Relaxed structures: I-42d AgGaS2(101) on Pm-3m PbTiO3(110)

2 cells of AgGaS2(101) on 3 of PbTiO3(110), with [010] along [1-10]; the film is strained by −0.1% and −3.1% in the plane and +2.0% along its normal. The learned potential PET-MAD placed the film on the substrate, for up to three pairs of terminations. DFT then relaxed up to 6 Å on each side of the interface, with the rest of the substrate held and the rest of the film rigid, and the same atoms of each slab alone.

The interface (20 Ag, 20 Ga, 63 O, 21 Pb, 40 S and 21 Ti atoms), relaxed in r2SCAN+rVV10:
185
Lattice="0 5.5573 0 -11.7887 0 0 0 0 60.48" pbc="T T F"
O -9.811 3.833 7.8
O -5.882 3.833 7.8
O -1.952 3.833 7.8
Pb -11.771 4.952 8.258
Pb -7.841 4.952 8.258
Pb -3.912 4.952 8.258
O -11.78 2.857 9.254
O -7.85 2.857 9.254
O -3.92 2.857 9.254
Ti -9.809 2.837 9.434
Ti -5.879 2.837 9.434
Ti -1.95 2.837 9.434
O -9.815 1.226 10.41
O -5.886 1.226 10.41
O -1.956 1.226 10.41
O -9.826 4.083 10.706
O -5.897 4.083 10.706
O -1.967 4.083 10.706
Ti -9.736 0.149 11.91
Ti -5.807 0.149 11.91
Ti -1.877 0.149 11.91
O -7.867 5.512 12.049
O -3.937 5.512 12.049
O -0.008 5.512 12.049
Pb -11.744 3.034 12.126
Pb -7.815 3.034 12.126
Pb -3.885 3.034 12.126
O -9.824 1.389 13.368
O -5.894 1.389 13.368
O -1.965 1.389 13.368
O -9.824 4.168 13.368
O -5.894 4.168 13.368
O -1.965 4.168 13.368
Pb -7.859 0 14.758
Pb -3.93 0 14.758
Pb 0 0 14.758
Ti -9.824 2.779 14.758
O -7.859 2.779 14.758
Ti -5.894 2.779 14.758
O -3.93 2.779 14.758
Ti -1.965 2.779 14.758
O 0 2.779 14.758
O -9.824 1.389 16.147
O -5.894 1.389 16.147
O -1.965 1.389 16.147
O -9.824 4.168 16.147
O -5.894 4.168 16.147
O -1.965 4.168 16.147
Ti -9.824 0 17.536
O -7.859 0 17.536
Ti -5.894 0 17.536
O -3.93 0 17.536
Ti -1.965 0 17.536
O 0 0 17.536
Pb -7.859 2.779 17.536
Pb -3.93 2.779 17.536
Pb 0 2.779 17.536
O -9.824 1.389 18.925
O -5.894 1.389 18.925
O -1.965 1.389 18.925
O -9.824 4.168 18.925
O -5.894 4.168 18.925
O -1.965 4.168 18.925
Pb -7.859 0 20.315
Pb -3.93 0 20.315
Pb 0 0 20.315
Ti -9.824 2.779 20.315
O -7.859 2.779 20.315
Ti -5.894 2.779 20.315
O -3.93 2.779 20.315
Ti -1.965 2.779 20.315
O 0 2.779 20.315
O -9.845 4.178 21.646
O -1.904 4.228 21.601
O -5.896 1.301 21.681
O -9.781 1.41 21.786
O -1.969 1.436 21.766
O -5.876 4.079 21.762
Pb -0.01 2.931 22.969
O -7.841 5.408 23.041
Ti -2.05 0.083 23.1
Pb -7.951 2.874 23.088
Pb -3.971 2.875 23.091
Ti -5.957 5.533 23.096
O -3.927 5.464 23.051
O -11.753 0.01 23.175
Ti -9.812 0.078 23.158
O -1.917 3.941 24.18
O -9.878 3.938 24.281
O -5.936 1.394 24.461
O -5.848 4.254 24.62
O -9.631 1.104 24.721
O -2.05 1.112 24.67
Pb -0.041 0.152 25.723
Ti -5.959 2.671 25.711
Ti -1.972 3.011 25.742
O -0.01 2.577 25.796
O -3.889 2.886 25.78
Ti -9.896 2.963 25.842
O -7.873 2.959 25.859
Pb -3.901 5.465 26.117
Pb -8.012 5.433 26.416
O -1.831 4.422 26.787
O -9.952 4.337 26.963
O -5.885 1.88 27.389
S -9.829 1.48 28.352
S -3.989 4.137 28.631
S -1.774 1.376 29.043
Ga -5.748 2.791 28.968
Ga -11.585 0.361 29.164
S -7.538 4.198 29.25
Ga -9.304 3.029 29.952
Ga -3.495 0.16 30.101
S -11.166 4.239 30.523
S -5.214 1.493 30.729
Ag -1.303 2.631 31.163
Ag -7.213 0.033 31.291
S -8.892 1.852 31.896
S -2.815 4.576 31.949
Ag -10.679 0.175 32.517
Ag -4.711 3.095 32.603
S -0.811 1.602 33.418
S -6.712 4.378 33.433
Ga -2.551 0.206 33.845
Ga -8.445 2.984 33.845
S -4.36 1.416 34.499
S -10.255 4.195 34.499
Ga -6.17 0.206 35.151
Ga -0.275 2.985 35.151
S -7.906 1.604 35.569
S -2.011 4.382 35.569
Ag -9.803 0.186 36.441
Ag -3.909 2.965 36.441
S -11.648 1.802 37.054
S -5.754 4.581 37.054
Ag -1.702 0.184 37.667
Ag -7.596 2.962 37.667
S -3.599 1.606 38.539
S -9.494 4.384 38.539
Ga -5.335 0.206 38.958
Ga -11.229 2.984 38.958
S -7.144 1.416 39.611
S -1.25 4.195 39.611
Ga -8.954 0.206 40.263
Ga -3.059 2.985 40.263
S -10.69 1.604 40.681
S -4.795 4.382 40.681
Ag -0.798 0.186 41.554
Ag -6.693 2.965 41.554
S -2.643 1.802 42.166
S -8.538 4.581 42.166
Ag -4.486 0.184 42.779
Ag -10.381 2.962 42.779
S -6.383 1.606 43.652
S -0.489 4.384 43.652
Ga -8.119 0.206 44.07
Ga -2.225 2.984 44.07
S -9.928 1.416 44.723
S -4.034 4.195 44.723
Ga -11.738 0.206 45.376
Ga -5.843 2.985 45.376
S -1.685 1.604 45.793
S -7.58 4.382 45.793
Ag -3.583 0.186 46.666
Ag -9.477 2.965 46.666
S -5.428 1.802 47.279
S -11.322 4.581 47.279
Ag -7.296 0.191 47.879
Ag -1.401 2.969 47.879
S -9.171 1.62 48.78
S -3.277 4.398 48.78
Ga -10.909 0.222 49.168
Ga -5.015 3 49.168
S -0.955 1.411 49.824
S -6.85 4.189 49.824
Ga -2.718 0.154 50.594
Ga -8.613 2.932 50.594
S -4.591 1.496 50.846
S -10.486 4.274 50.846
Ag -6.833 0.483 51.475
Ag -0.938 3.262 51.475
Ag -9.576 0.425 52.188
Ag -3.681 3.204 52.188
S -8.148 2.221 52.671
S -2.254 4.999 52.671

The strained slab of I-42d AgGaS2(101) alone (20 Ag, 20 Ga and 40 S atoms), relaxed in r2SCAN+rVV10:
80
Lattice="0 5.5573 0 -11.7887 0 0 0 0 38.4" pbc="T T F"
S -9.814 1.525 7.047
S -3.919 4.305 7.048
S -1.673 1.49 7.844
S -7.569 4.269 7.843
Ga -11.474 0.549 8.06
Ga -5.579 3.328 8.061
Ga -3.356 0.209 8.651
Ga -9.251 2.987 8.65
S -5.201 1.489 9.243
S -11.096 4.268 9.243
Ag -7.168 0.022 9.959
Ag -1.273 2.8 9.959
S -8.837 1.833 10.608
S -2.943 4.611 10.609
Ag -10.675 0.223 11.221
Ag -4.78 3.002 11.222
S -0.818 1.597 12.114
S -6.713 4.376 12.114
Ga -2.562 0.21 12.527
Ga -8.456 2.988 12.527
S -4.371 1.42 13.18
S -10.266 4.199 13.18
Ga -6.181 0.21 13.833
Ga -0.287 2.988 13.833
S -7.917 1.607 14.25
S -2.023 4.386 14.25
Ag -9.814 0.19 15.123
Ag -3.92 2.969 15.123
S -11.659 1.806 15.736
S -5.765 4.585 15.736
Ag -1.714 0.188 16.349
Ag -7.608 2.966 16.349
S -3.611 1.609 17.221
S -9.505 4.388 17.221
Ga -5.346 0.21 17.639
Ga -11.241 2.988 17.639
S -7.156 1.42 18.293
S -1.261 4.199 18.293
Ga -8.965 0.21 18.945
Ga -3.071 2.988 18.945
S -10.701 1.607 19.363
S -4.807 4.386 19.363
Ag -0.81 0.19 20.235
Ag -6.704 2.969 20.235
S -2.655 1.806 20.848
S -8.549 4.585 20.848
Ag -4.498 0.188 21.461
Ag -10.392 2.966 21.461
S -6.395 1.609 22.333
S -0.5 4.388 22.333
Ga -8.13 0.21 22.752
Ga -2.236 2.988 22.752
S -9.94 1.42 23.405
S -4.045 4.199 23.405
Ga -11.749 0.21 24.057
Ga -5.855 2.988 24.057
S -1.696 1.607 24.475
S -7.591 4.386 24.475
Ag -3.594 0.19 25.348
Ag -9.488 2.969 25.348
S -5.439 1.806 25.96
S -11.333 4.585 25.96
Ag -7.307 0.194 26.561
Ag -1.413 2.973 26.561
S -9.183 1.623 27.462
S -3.288 4.402 27.462
Ga -10.921 0.226 27.849
Ga -5.026 3.004 27.849
S -0.967 1.414 28.505
S -6.861 4.193 28.505
Ga -2.729 0.158 29.276
Ga -8.624 2.936 29.276
S -4.603 1.5 29.528
S -10.497 4.278 29.528
Ag -6.844 0.487 30.157
Ag -0.95 3.265 30.157
Ag -9.587 0.429 30.87
Ag -3.693 3.208 30.87
S -8.159 2.224 31.353
S -2.265 5.003 31.353

The interface (20 Ag, 20 Ga, 63 O, 21 Pb, 40 S and 21 Ti atoms), relaxed in r2SCAN+rVV10:
185
Lattice="0 5.5573 0 -11.7887 0 0 0 0 60.48" pbc="T T F"
O -9.811 3.833 7.464
O -5.882 3.833 7.464
O -1.952 3.833 7.464
Pb -11.771 4.952 7.922
Pb -7.841 4.952 7.922
Pb -3.912 4.952 7.922
O -11.78 2.857 8.918
O -7.85 2.857 8.918
O -3.92 2.857 8.918
Ti -9.809 2.837 9.098
Ti -5.879 2.837 9.098
Ti -1.95 2.837 9.098
O -9.815 1.226 10.074
O -5.886 1.226 10.074
O -1.956 1.226 10.074
O -9.826 4.083 10.37
O -5.897 4.083 10.37
O -1.967 4.083 10.37
Ti -9.736 0.149 11.574
Ti -5.807 0.149 11.574
Ti -1.877 0.149 11.574
O -7.867 5.512 11.713
O -3.937 5.512 11.713
O -0.008 5.512 11.713
Pb -11.744 3.034 11.79
Pb -7.815 3.034 11.79
Pb -3.885 3.034 11.79
O -9.824 1.389 13.032
O -5.894 1.389 13.032
O -1.965 1.389 13.032
O -9.824 4.168 13.032
O -5.894 4.168 13.032
O -1.965 4.168 13.032
Pb -7.859 0 14.422
Pb -3.93 0 14.422
Pb 0 0 14.422
Ti -9.824 2.779 14.422
O -7.859 2.779 14.422
Ti -5.894 2.779 14.422
O -3.93 2.779 14.422
Ti -1.965 2.779 14.422
O 0 2.779 14.422
O -9.824 1.389 15.811
O -5.894 1.389 15.811
O -1.965 1.389 15.811
O -9.824 4.168 15.811
O -5.894 4.168 15.811
O -1.965 4.168 15.811
Ti -9.824 0 17.2
O -7.859 0 17.2
Ti -5.894 0 17.2
O -3.93 0 17.2
Ti -1.965 0 17.2
O 0 0 17.2
Pb -7.859 2.779 17.2
Pb -3.93 2.779 17.2
Pb 0 2.779 17.2
O -9.824 1.389 18.59
O -5.894 1.389 18.59
O -1.965 1.389 18.59
O -9.824 4.168 18.59
O -5.894 4.168 18.59
O -1.965 4.168 18.59
Pb -7.859 0 19.979
Pb -3.93 0 19.979
Pb 0 0 19.979
Ti -9.824 2.779 19.979
O -7.859 2.779 19.979
Ti -5.894 2.779 19.979
O -3.93 2.779 19.979
Ti -1.965 2.779 19.979
O 0 2.779 19.979
O -9.839 4.129 21.342
O -1.918 4.186 21.301
O -5.886 1.328 21.386
O -9.811 1.378 21.405
O -1.97 1.398 21.443
O -5.901 4.084 21.381
Pb -11.752 2.942 22.599
Pb -7.905 2.981 22.642
Pb -3.994 2.914 22.719
O -7.856 5.43 22.66
O -3.931 5.412 22.748
Ti -9.79 0.126 22.844
Ti -5.946 0.093 22.821
Ti -2.028 0.061 22.779
O -11.767 5.521 22.828
O -1.85 3.909 23.913
O -9.887 4.011 24.026
O -5.929 4.085 24.113
O -9.746 1.18 24.327
O -5.928 1.253 24.257
O -2.015 1.015 24.402
O -3.885 2.786 25.297
Ti -1.958 2.811 25.321
Pb -11.784 0.046 25.427
Ti -6.008 2.8 25.352
Ti -9.874 2.904 25.441
O -0.012 2.436 25.532
O -7.877 2.836 25.684
Pb -3.977 5.094 26.024
O -1.985 4.088 26.645
O -10.007 4.016 26.83
O -5.641 3.654 26.996
Pb -7.884 4.756 27.178
Ag -4.993 2.218 28.604
Ag -1.345 4.163 28.706
S -2.755 0.878 28.781
S -7.789 2.899 29.103
Ag -9.842 1.873 29.894
Ag -3.946 4.56 29.937
S -0.253 2.92 30.426
S -6.151 0.189 30.465
Ga -2.048 1.531 30.821
Ga -7.753 4.197 30.921
S -9.661 5.424 31.391
S -3.807 2.768 31.623
Ga -5.653 1.529 32.203
Ga -11.481 4.31 32.167
S -1.406 0.189 32.558
S -7.369 2.893 32.73
Ag -9.313 1.377 33.38
Ag -3.274 4.356 33.52
S -5.159 0.366 34.092
S -11.053 3.144 34.092
Ag -1.107 1.526 34.705
Ag -7.001 4.304 34.705
S -8.899 0.169 35.577
S -3.004 2.948 35.577
Ga -4.74 1.548 35.995
Ga -10.634 4.327 35.995
S -6.549 2.758 36.649
S -0.655 5.537 36.649
Ga -8.359 1.548 37.301
Ga -2.464 4.327 37.301
S -4.2 0.167 37.719
S -10.095 2.946 37.719
Ag -0.203 1.528 38.592
Ag -6.098 4.307 38.592
S -7.943 0.366 39.204
S -2.048 3.144 39.204
Ag -3.891 1.526 39.817
Ag -9.786 4.304 39.817
S -11.683 0.169 40.69
S -5.788 2.948 40.69
Ga -7.524 1.548 41.108
Ga -1.63 4.327 41.108
S -9.333 2.758 41.761
S -3.439 5.537 41.761
Ga -11.143 1.548 42.414
Ga -5.248 4.327 42.414
S -6.984 0.167 42.831
S -1.09 2.946 42.831
Ag -2.987 1.528 43.704
Ag -8.882 4.307 43.704
S -10.727 0.366 44.317
S -4.833 3.144 44.317
Ag -6.675 1.526 44.93
Ag -0.781 4.304 44.93
S -2.678 0.169 45.802
S -8.572 2.948 45.802
Ga -10.308 1.548 46.22
Ga -4.414 4.327 46.22
S -0.329 2.758 46.874
S -6.223 5.537 46.874
Ga -2.138 1.548 47.526
Ga -8.033 4.327 47.526
S -9.769 0.167 47.943
S -3.874 2.946 47.943
Ag -5.806 1.568 48.83
Ag -11.701 4.347 48.83
S -1.753 0.396 49.444
S -7.647 3.174 49.444
Ag -9.321 1.374 50.097
Ag -3.426 4.152 50.097
S -5.397 0.051 50.814
S -11.291 2.829 50.814
Ga -1.35 1.552 51.404
Ga -7.244 4.331 51.404
Ga -5.027 1.892 51.991
Ga -10.921 4.67 51.991
S -8.93 0.054 52.209
S -3.035 2.833 52.209
S -0.79 0.088 53.007
S -6.684 2.867 53.007

The strained slab of I-42d AgGaS2(101) alone (20 Ag, 20 Ga and 40 S atoms), relaxed in r2SCAN+rVV10:
80
Lattice="0 5.5573 0 -11.7887 0 0 0 0 38.4" pbc="T T F"
S -2.49 0.766 7.058
S -8.384 3.545 7.058
Ag -6.955 1.73 7.481
Ag -1.06 4.509 7.481
Ag -9.697 1.783 8.229
Ag -3.803 4.561 8.229
S -6.029 0.058 8.859
S -0.135 2.837 8.859
Ga -1.995 1.481 9.122
Ga -7.889 4.26 9.122
S -3.754 2.738 9.897
S -9.649 5.517 9.897
Ga -5.59 1.547 10.543
Ga -11.484 4.326 10.543
S -1.426 0.172 10.926
S -7.321 2.951 10.926
Ag -9.199 1.531 11.837
Ag -3.305 4.309 11.837
S -5.182 0.351 12.436
S -11.076 3.129 12.436
Ag -1.13 1.511 13.049
Ag -7.025 4.289 13.049
S -8.922 0.154 13.921
S -3.028 2.933 13.921
Ga -4.763 1.533 14.34
Ga -10.658 4.311 14.34
S -6.573 2.743 14.993
S -0.678 5.522 14.993
Ga -8.382 1.533 15.646
Ga -2.488 4.311 15.646
S -4.224 0.152 16.063
S -10.118 2.931 16.063
Ag -0.227 1.513 16.936
Ag -6.121 4.292 16.936
S -7.966 0.351 17.549
S -2.072 3.129 17.549
Ag -3.915 1.511 18.161
Ag -9.809 4.289 18.161
S -11.706 0.154 19.034
S -5.812 2.933 19.034
Ga -7.547 1.533 19.452
Ga -1.653 4.311 19.452
S -9.357 2.743 20.105
S -3.462 5.522 20.105
Ga -11.166 1.533 20.758
Ga -5.272 4.311 20.758
S -7.008 0.152 21.175
S -1.113 2.931 21.175
Ag -3.011 1.513 22.048
Ag -8.905 4.292 22.048
S -10.75 0.351 22.661
S -4.856 3.129 22.661
Ag -6.699 1.511 23.274
Ag -0.804 4.289 23.274
S -2.702 0.154 24.146
S -8.596 2.933 24.146
Ga -10.332 1.533 24.564
Ga -4.437 4.311 24.564
S -0.352 2.743 25.218
S -6.246 5.522 25.218
Ga -2.162 1.533 25.87
Ga -8.056 4.311 25.87
S -9.792 0.152 26.288
S -3.898 2.931 26.288
Ag -5.83 1.553 27.174
Ag -11.724 4.332 27.174
S -1.776 0.381 27.788
S -7.67 3.159 27.788
Ag -9.344 1.359 28.441
Ag -3.45 4.137 28.441
S -5.42 0.035 29.158
S -11.315 2.814 29.158
Ga -1.373 1.537 29.748
Ga -7.268 4.316 29.748
Ga -5.05 1.877 30.335
Ga -10.944 4.655 30.335
S -8.953 0.039 30.553
S -3.059 2.818 30.553
S -0.813 0.073 31.352
S -6.708 2.852 31.352
